Relaxed structures from a DFT study of cyclo[CH2CH2CH2CH2CH] adsorbed on Al/Rh-terminated RhAl(110)

They can include metastable forms and reference structures, such as a clean host or a free molecule. Learned potentials proposed many of the starting structures, and made any amorphous part.

A slab (Al32C5H9Rh32), relaxed in rev-vdW-DF2 with the first 32 atoms held:
78
Lattice="10.3569 0 0 -3.4523 9.7646 0 0 0 25" pbc="T T F"
Rh 0.863 1.221 6
Al 3.452 1.221 6
Rh 6.042 1.221 6
Al 8.631 1.221 6
Al 0 3.662 6
Rh 2.589 3.662 6
Al 5.178 3.662 6
Rh 7.768 3.662 6
Rh -0.863 6.103 6
Al 1.726 6.103 6
Rh 4.315 6.103 6
Al 6.905 6.103 6
Al -1.726 8.544 6
Rh 0.863 8.544 6
Al 3.452 8.544 6
Rh 6.042 8.544 6
Al 0 0 8.114
Rh 2.589 0 8.114
Al 5.178 0 8.114
Rh 7.768 0 8.114
Rh -0.863 2.441 8.114
Al 1.726 2.441 8.114
Rh 4.315 2.441 8.114
Al 6.905 2.441 8.114
Al -1.726 4.882 8.114
Rh 0.863 4.882 8.114
Al 3.452 4.882 8.114
Rh 6.042 4.882 8.114
Rh -2.589 7.324 8.114
Al 0 7.324 8.114
Rh 2.589 7.324 8.114
Al 5.179 7.324 8.114
Rh 0.879 1.209 10.184
Rh 6.039 1.22 10.191
Al 8.631 1.225 10.244
Al -0.005 3.661 10.244
Rh 2.591 3.658 10.188
Rh 7.761 3.667 10.183
Rh -0.862 6.106 10.191
Al 1.728 6.104 10.242
Rh 4.321 6.099 10.181
Al 3.452 8.542 10.242
Rh 6.045 8.544 10.188
Rh 0.843 8.558 10.185
Al 3.452 1.218 10.277
Al 5.18 3.663 10.252
Al 6.905 6.102 10.251
Al -1.724 8.545 10.278
Rh -0.861 2.439 12.24
Rh 2.596 7.318 12.235
Rh 7.769 0.001 12.251
Rh 4.324 2.454 12.265
Rh 0.864 4.882 12.251
Rh 6.043 4.884 12.261
Rh 7.76 7.313 12.264
Al 0 0.014 12.402
Rh 2.604 -0.001 12.4
Al 1.709 2.44 12.397
Al 6.916 2.447 12.437
Al 3.456 4.891 12.434
Al 8.632 4.872 12.439
Al 0.016 7.334 12.416
Al 5.173 7.32 12.435
Al 1.726 9.744 12.41
C 2.263 0.295 14.583
H 1.365 0.926 14.693
H 3.945 1.757 14.791
H -1.988 7.992 14.879
H 1.739 9.433 14.92
H 0.407 7.541 14.95
C 3.444 0.936 15.335
C -1.371 8.756 15.381
C 0.052 8.27 15.706
C 0.94 9.539 15.682
H 3.051 1.373 16.275
H -1.888 9.012 16.329
H 1.464 9.711 16.633
H 0.094 7.742 16.669

A slab (Al32C5H9Rh32), relaxed in rev-vdW-DF2 with the first 32 atoms held:
78
Lattice="10.3569 0 0 -3.4523 9.7646 0 0 0 25" pbc="T T F"
Rh 0.863 1.221 6
Al 3.452 1.221 6
Rh 6.042 1.221 6
Al 8.631 1.221 6
Al 0 3.662 6
Rh 2.589 3.662 6
Al 5.178 3.662 6
Rh 7.768 3.662 6
Rh -0.863 6.103 6
Al 1.726 6.103 6
Rh 4.315 6.103 6
Al 6.905 6.103 6
Al -1.726 8.544 6
Rh 0.863 8.544 6
Al 3.452 8.544 6
Rh 6.042 8.544 6
Al 0 0 8.114
Rh 2.589 0 8.114
Al 5.178 0 8.114
Rh 7.768 0 8.114
Rh -0.863 2.441 8.114
Al 1.726 2.441 8.114
Rh 4.315 2.441 8.114
Al 6.905 2.441 8.114
Al -1.726 4.882 8.114
Rh 0.863 4.882 8.114
Al 3.452 4.882 8.114
Rh 6.042 4.882 8.114
Rh -2.589 7.324 8.114
Al 0 7.324 8.114
Rh 2.589 7.324 8.114
Al 5.179 7.324 8.114
Rh 0.86 1.223 10.184
Al 3.451 1.217 10.245
Rh 6.04 1.221 10.187
Al 8.632 1.223 10.249
Al -0.001 3.66 10.249
Rh 2.589 3.665 10.19
Al 5.18 3.664 10.244
Rh 7.772 3.659 10.184
Rh -0.864 6.104 10.187
Rh 4.296 6.116 10.183
Al 6.903 6.101 10.244
Al -1.723 8.547 10.245
Rh 0.888 8.527 10.189
Rh 6.039 8.544 10.19
Al 1.723 6.101 10.272
Al 3.453 8.548 10.272
Rh 6.039 4.885 12.24
Rh -0.861 9.763 12.243
Rh 7.775 0.015 12.258
Rh -0.864 2.443 12.258
Rh 4.312 2.445 12.252
Rh 0.852 4.872 12.258
Rh 7.764 7.327 12.251
Al 0.009 0.006 12.435
Al 5.168 0.004 12.411
Al 1.724 2.431 12.435
Al 6.904 2.452 12.434
Al 3.465 4.892 12.414
Al 8.621 4.88 12.434
Al -0.006 7.333 12.412
Rh 2.591 7.325 12.393
Al 5.175 7.309 12.413
C 2.748 7.225 14.57
H 3.394 5.169 14.912
H 4.905 7.308 14.898
H 1.879 7.841 14.867
H 1.637 5.382 15.097
H 4.116 8.892 15.084
C 2.609 5.87 15.273
C 3.983 7.812 15.264
C 2.882 6.188 16.762
C 3.787 7.452 16.756
H 3.354 5.34 17.278
H 1.933 6.393 17.278
H 4.749 7.279 17.26
H 3.294 8.286 17.278

A slab (Al32C5H9Rh32), relaxed in rev-vdW-DF2 with the first 32 atoms held:
78
Lattice="10.3569 0 0 -3.4523 9.7646 0 0 0 25" pbc="T T F"
Rh 0.863 1.221 6
Al 3.452 1.221 6
Rh 6.042 1.221 6
Al 8.631 1.221 6
Al 0 3.662 6
Rh 2.589 3.662 6
Al 5.178 3.662 6
Rh 7.768 3.662 6
Rh -0.863 6.103 6
Al 1.726 6.103 6
Rh 4.315 6.103 6
Al 6.905 6.103 6
Al -1.726 8.544 6
Rh 0.863 8.544 6
Al 3.452 8.544 6
Rh 6.042 8.544 6
Al 0 0 8.114
Rh 2.589 0 8.114
Al 5.178 0 8.114
Rh 7.768 0 8.114
Rh -0.863 2.441 8.114
Al 1.726 2.441 8.114
Rh 4.315 2.441 8.114
Al 6.905 2.441 8.114
Al -1.726 4.882 8.114
Rh 0.863 4.882 8.114
Al 3.452 4.882 8.114
Rh 6.042 4.882 8.114
Rh -2.589 7.324 8.114
Al 0 7.324 8.114
Rh 2.589 7.324 8.114
Al 5.179 7.324 8.114
Rh 0.873 1.215 10.196
Rh 6.025 1.238 10.183
Al 8.63 1.218 10.241
Al 0 3.666 10.245
Rh 2.615 3.651 10.184
Rh 7.767 3.661 10.187
Rh -0.869 6.105 10.184
Al 1.724 6.1 10.243
Rh 4.314 6.103 10.187
Al 6.903 6.099 10.25
Al 3.456 8.544 10.244
Rh 6.047 8.539 10.182
Rh 0.853 8.551 10.194
Al 3.452 1.223 10.27
Al 5.181 3.666 10.273
Al -1.73 8.538 10.261
Rh 7.773 0.004 12.24
Rh 9.489 2.436 12.25
Rh 0.863 4.891 12.244
Rh 6.041 4.885 12.265
Rh 2.581 7.32 12.251
Rh 7.756 7.31 12.262
Rh -0.863 9.757 12.29
Rh 4.285 2.397 12.397
Al 6.895 2.442 12.422
Al 1.701 2.485 12.38
Al -1.722 4.875 12.444
Al 3.449 4.877 12.425
Al -0.009 7.305 12.428
Al 5.168 7.324 12.437
Al 1.767 9.757 12.373
Al 6.89 9.752 12.419
H 2.867 0.281 14.341
C 4.21 2.079 14.561
H 5.977 0.79 14.869
H 3.95 3.093 14.905
C 3.116 1.109 15.071
H 2.163 1.638 15.239
C 5.474 1.668 15.326
H 6.223 2.477 15.361
H 0.51 9.168 16.15
C 3.676 0.447 16.36
C 4.934 1.263 16.705
H 2.936 0.425 17.171
H 5.659 0.691 17.302
H 4.664 2.166 17.277

A slab (Al32C5H9Rh32), relaxed in rev-vdW-DF2 with the first 32 atoms held:
78
Lattice="10.3569 0 0 -3.4523 9.7646 0 0 0 25" pbc="T T F"
Rh 0.863 1.221 6
Al 3.452 1.221 6
Rh 6.042 1.221 6
Al 8.631 1.221 6
Al 0 3.662 6
Rh 2.589 3.662 6
Al 5.178 3.662 6
Rh 7.768 3.662 6
Rh -0.863 6.103 6
Al 1.726 6.103 6
Rh 4.315 6.103 6
Al 6.905 6.103 6
Al -1.726 8.544 6
Rh 0.863 8.544 6
Al 3.452 8.544 6
Rh 6.042 8.544 6
Al 0 0 8.114
Rh 2.589 0 8.114
Al 5.178 0 8.114
Rh 7.768 0 8.114
Rh -0.863 2.441 8.114
Al 1.726 2.441 8.114
Rh 4.315 2.441 8.114
Al 6.905 2.441 8.114
Al -1.726 4.882 8.114
Rh 0.863 4.882 8.114
Al 3.452 4.882 8.114
Rh 6.042 4.882 8.114
Rh -2.589 7.324 8.114
Al 0 7.324 8.114
Rh 2.589 7.324 8.114
Al 5.179 7.324 8.114
Rh 0.866 1.218 10.184
Al 3.451 1.219 10.249
Rh 6.043 1.22 10.187
Al 8.633 1.224 10.245
Al -0.003 3.659 10.245
Rh 2.592 3.662 10.19
Rh 7.743 3.679 10.188
Rh -0.862 6.102 10.187
Al 1.728 6.105 10.244
Rh 4.334 6.09 10.183
Al -1.725 8.546 10.249
Rh 0.859 8.547 10.184
Al 3.451 8.542 10.244
Rh 6.042 8.541 10.19
Al 5.178 3.658 10.272
Al 6.908 6.105 10.272
Rh 9.492 2.443 12.243
Rh 2.592 7.321 12.24
Rh 2.591 -0.001 12.258
Rh 4.309 2.427 12.258
Rh 0.868 4.88 12.251
Rh -2.577 7.335 12.258
Rh 4.319 9.762 12.251
Al 0.002 0.011 12.435
Al 1.717 2.436 12.435
Al 6.915 2.438 12.412
Al -1.719 4.873 12.412
Al 3.457 4.897 12.414
Rh 6.042 4.884 12.394
Al 0.011 7.326 12.434
Al 5.166 7.315 12.413
Al 1.727 9.754 12.434
C 5.897 4.993 14.571
H 6.769 4.381 14.867
H 3.742 4.909 14.91
H 5.249 7.051 14.903
H 4.534 3.326 15.097
H 7.006 6.841 15.085
C 4.667 4.407 15.272
C 6.035 6.352 15.266
C 4.871 4.771 16.762
C 5.766 6.043 16.758
H 5.376 3.943 17.281
H 3.913 4.937 17.274
H 6.717 5.851 17.275
H 5.286 6.891 17.268

A slab (Al32C5H9Rh32), relaxed in rev-vdW-DF2 with the first 32 atoms held:
78
Lattice="10.3569 0 0 -3.4523 9.7646 0 0 0 25" pbc="T T F"
Rh 0.863 1.221 6
Al 3.452 1.221 6
Rh 6.042 1.221 6
Al 8.631 1.221 6
Al 0 3.662 6
Rh 2.589 3.662 6
Al 5.178 3.662 6
Rh 7.768 3.662 6
Rh -0.863 6.103 6
Al 1.726 6.103 6
Rh 4.315 6.103 6
Al 6.905 6.103 6
Al -1.726 8.544 6
Rh 0.863 8.544 6
Al 3.452 8.544 6
Rh 6.042 8.544 6
Al 0 0 8.114
Rh 2.589 0 8.114
Al 5.178 0 8.114
Rh 7.768 0 8.114
Rh -0.863 2.441 8.114
Al 1.726 2.441 8.114
Rh 4.315 2.441 8.114
Al 6.905 2.441 8.114
Al -1.726 4.882 8.114
Rh 0.863 4.882 8.114
Al 3.452 4.882 8.114
Rh 6.042 4.882 8.114
Rh -2.589 7.324 8.114
Al 0 7.324 8.114
Rh 2.589 7.324 8.114
Al 5.179 7.324 8.114
Rh 0.857 1.222 10.183
Al 3.45 1.218 10.243
Rh 6.04 1.219 10.187
Al 8.629 1.22 10.248
Rh 2.583 3.666 10.192
Al 5.18 3.663 10.243
Rh 7.771 3.658 10.183
Rh -0.856 6.099 10.191
Rh 4.295 6.12 10.184
Al 6.903 6.101 10.242
Al -1.725 8.547 10.243
Rh 0.886 8.529 10.185
Rh 6.041 8.543 10.186
Al -0.003 3.658 10.254
Al 1.728 6.103 10.281
Al 3.453 8.544 10.28
Rh 2.59 0 12.241
Rh 6.04 4.885 12.239
Rh -2.587 7.321 12.25
Rh 7.776 0.014 12.261
Rh 4.31 2.442 12.251
Rh 9.488 2.434 12.258
Rh 0.851 4.875 12.282
Al 1.722 2.423 12.416
Al 6.899 2.447 12.438
Al 3.467 4.89 12.395
Al 8.613 4.875 12.42
Al 0 7.346 12.393
Rh 2.592 7.315 12.416
Al 5.181 7.321 12.407
Al -3.447 9.762 12.441
Al 1.715 9.763 12.409
H 0.985 5.047 14.44
C 2.604 7.408 14.643
H 2.854 8.46 14.834
H 3.172 4.36 14.922
H 4.563 6.33 14.879
H 0.366 7.404 14.882
C 1.293 7.008 15.333
C 1.344 5.483 15.417
C 3.592 6.485 15.38
C 2.84 5.154 15.619
H 0.685 5.058 16.187
H 3.825 6.951 16.357
H 1.318 7.414 16.367
H 3.042 4.759 16.626
